Relaxed surfaces of NaYLaAl7C7 (P3m1)

Miller indices refer to the conventional cell with roughly a = 3.5 Å, c = 21.7 Å. A slab's termination, or an adsorbate's site, needn't be the most stable one. Unless it was free, the lattice is the bulk crystal's, which may come from another functional.

A (0001) slab (14 Al, 14 C, 2 La, 2 Na and 2 Y atoms), relaxed in r2SCAN with the first 20 atoms held:
34
Lattice="3.4461 0 0 0 5.9689 0 0 0 37.5172" pbc="T T F"
C 0 1.99 12.643
C 1.723 4.974 12.643
La 0 0 14.464
La 1.723 2.984 14.464
C 1.723 0.995 16.324
C 0 3.979 16.324
Al 0 1.99 16.973
Al 1.723 4.974 16.973
Al 1.723 0.995 18.909
Al 0 3.979 18.909
C 0 1.99 18.979
C 1.723 4.974 18.979
Al 0 1.99 20.969
Al 1.723 4.974 20.969
C 1.723 0.995 21.703
C 0 3.979 21.703
Y 0 0 23.276
Y 1.723 2.984 23.276
C 0 1.99 24.922
C 1.723 4.974 24.922
Na 0 5.84 8.197
C 1.723 0.976 9.868
Al 0 2.05 9.979
C 0 4.01 9.971
Al 1.723 4.934 10.202
Al 1.723 1.023 11.932
Al 0 3.956 11.987
Al 1.723 0.97 25.584
Al 0 4.008 25.638
Al 0 1.95 27.361
C 1.723 1.026 27.593
Al 1.723 5.035 27.587
C 0 3.961 27.695
Na 1.723 2.851 29.378

A (0001) slab (7 Al, 7 C, 1 La, 1 Na and 1 Y atoms), relaxed in r2SCAN with the first 9 atoms held:
17
Lattice="3.4461 0 0 -1.7231 2.9844 0 0 0 35.4181" pbc="T T F"
La 0 0 12.365
C 1.723 0.995 14.225
Al 0 1.99 14.874
Al 1.723 0.995 16.809
C 0 1.99 16.88
Al 0 1.99 18.87
C 1.723 0.995 19.603
Y 0 0 21.177
C 0 1.99 22.823
Al 0 1.99 7.718
C 1.723 0.995 7.852
Al 1.723 0.995 9.853
C 0 1.99 10.656
Al 1.723 0.995 23.464
Al 0 1.99 25.226
C 1.723 0.995 25.519
Na 0 0 27.382
